Relaxed crystal structures

MgMo2O2(PO4)2 (P1), relaxed in r2SCAN+U:
{"group": "P1", "cell": {"a": 5.309, "b": 5.491, "c": 7.296, "alpha": 108.14, "beta": 107.54, "gamma": 96.33}, "sites": [["Mg", "1a", 0, 0, 0], ["Mo", "1a", 0.7391, 0.3769, 0.7316], ["Mo", "1a", 0.7425, 0.4091, 0.2429], ["P", "1a", 0.072, 0.0204, 0.4823], ["P", "1a", 0.419, 0.7615, 0.9899], ["O", "1a", 0.0515, 0.725, 0.3742], ["O", "1a", 0.118, 0.6612, 0.8507], ["O", "1a", 0.3581, 0.1517, 0.6306], ["O", "1a", 0.4219, 0.0565, 0.0945], ["O", "1a", 0.4834, 0.6181, 0.1412], ["O", "1a", 0.6244, 0.7365, 0.8784], ["O", "1a", 0.6802, 0.4415, 0.4735], ["O", "1a", 0.8385, 0.3016, 1.0019], ["O", "1a", 0.8817, 0.0517, 0.6061], ["O", "1a", 0.9902, 0.1339, 0.3049]]}

Mo2(PO4)3 (P1), relaxed in r2SCAN+U:
{"group": "P1", "cell": {"a": 8.566, "b": 8.608, "c": 8.887, "alpha": 61.16, "beta": 61.39, "gamma": 60.29}, "sites": [["Mo", "1a", 0, 0, 0], ["Mo", "1a", 0.2108, 0.2272, 0.3598], ["Mo", "1a", 0.4933, 0.5018, 0.511], ["Mo", "1a", 0.7141, 0.7217, 0.8646], ["P", "1a", 0.1071, 0.8238, 0.6909], ["P", "1a", 0.3167, 0.6134, 0.1857], ["P", "1a", 0.3946, 0.1084, 0.6813], ["P", "1a", 0.5965, 0.9047, 0.1779], ["P", "1a", 0.8246, 0.3932, 0.6821], ["P", "1a", 0.8816, 0.333, 0.1868], ["O", "1a", 0.0658, 0.2671, 0.2317], ["O", "1a", 0.1008, 0.8249, 0.8664], ["O", "1a", 0.1491, 0.8011, 0.1641], ["O", "1a", 0.1544, 0.9913, 0.5298], ["O", "1a", 0.2117, 0.0809, 0.842], ["O", "1a", 0.259, 0.6379, 0.6645], ["O", "1a", 0.2749, 0.4555, 0.1928], ["O", "1a", 0.3429, 0.5609, 0.3638], ["O", "1a", 0.3491, 0.1741, 0.5051], ["O", "1a", 0.4264, 0.2622, 0.6858], ["O", "1a", 0.4442, 0.0918, 0.2044], ["O", "1a", 0.495, 0.6312, 0.0267], ["O", "1a", 0.5551, 0.9222, 0.6917], ["O", "1a", 0.5727, 0.7371, 0.3433], ["O", "1a", 0.6014, 0.8957, 0.0085], ["O", "1a", 0.6373, 0.445, 0.6613], ["O", "1a", 0.7177, 0.3412, 0.3623], ["O", "1a", 0.7875, 0.922, 0.1405], ["O", "1a", 0.82, 0.5372, 0.7383], ["O", "1a", 0.8631, 0.1971, 0.8248], ["O", "1a", 0.8708, 0.5209, 0.0385], ["O", "1a", 0.9035, 0.1796, 0.1309], ["O", "1a", 0.9164, 0.8332, 0.7071], ["O", "1a", 0.9839, 0.3867, 0.5011]]}

Mo2(PO4)(P2O7) (C2), relaxed in r2SCAN+U:
{"group": "C2", "cell": {"a": 11.88, "b": 8.754, "c": 9.089, "beta": 113.79}, "sites": [["Mo", "4c", 0.1223, 0, 0.2877], ["Mo", "4c", 0.1283, 0.5206, 0.7887], ["P", "2a", 0, 0.7222, 0], ["P", "2b", 0, 0.8007, 0.5], ["P", "4c", 0.1077, 0.3246, 0.4596], ["P", "4c", 0.1085, 0.2012, 0.9653], ["O", "2a", 0, 0.2792, 0], ["O", "2b", 0, 0.2496, 0.5], ["O", "4c", 0.0498, 0.0934, 0.8242], ["O", "4c", 0.0498, 0.4322, 0.3206], ["O", "4c", 0.0757, 0.8259, 0.1448], ["O", "4c", 0.0804, 0.7106, 0.6449], ["O", "4c", 0.0866, 0.9056, 0.4543], ["O", "4c", 0.0904, 0.6268, 0.9619], ["O", "4c", 0.1765, 0.1928, 0.4256], ["O", "4c", 0.1824, 0.1082, 0.1214], ["O", "4c", 0.1845, 0.3253, 0.9399], ["O", "4c", 0.1911, 0.409, 0.6151]]}
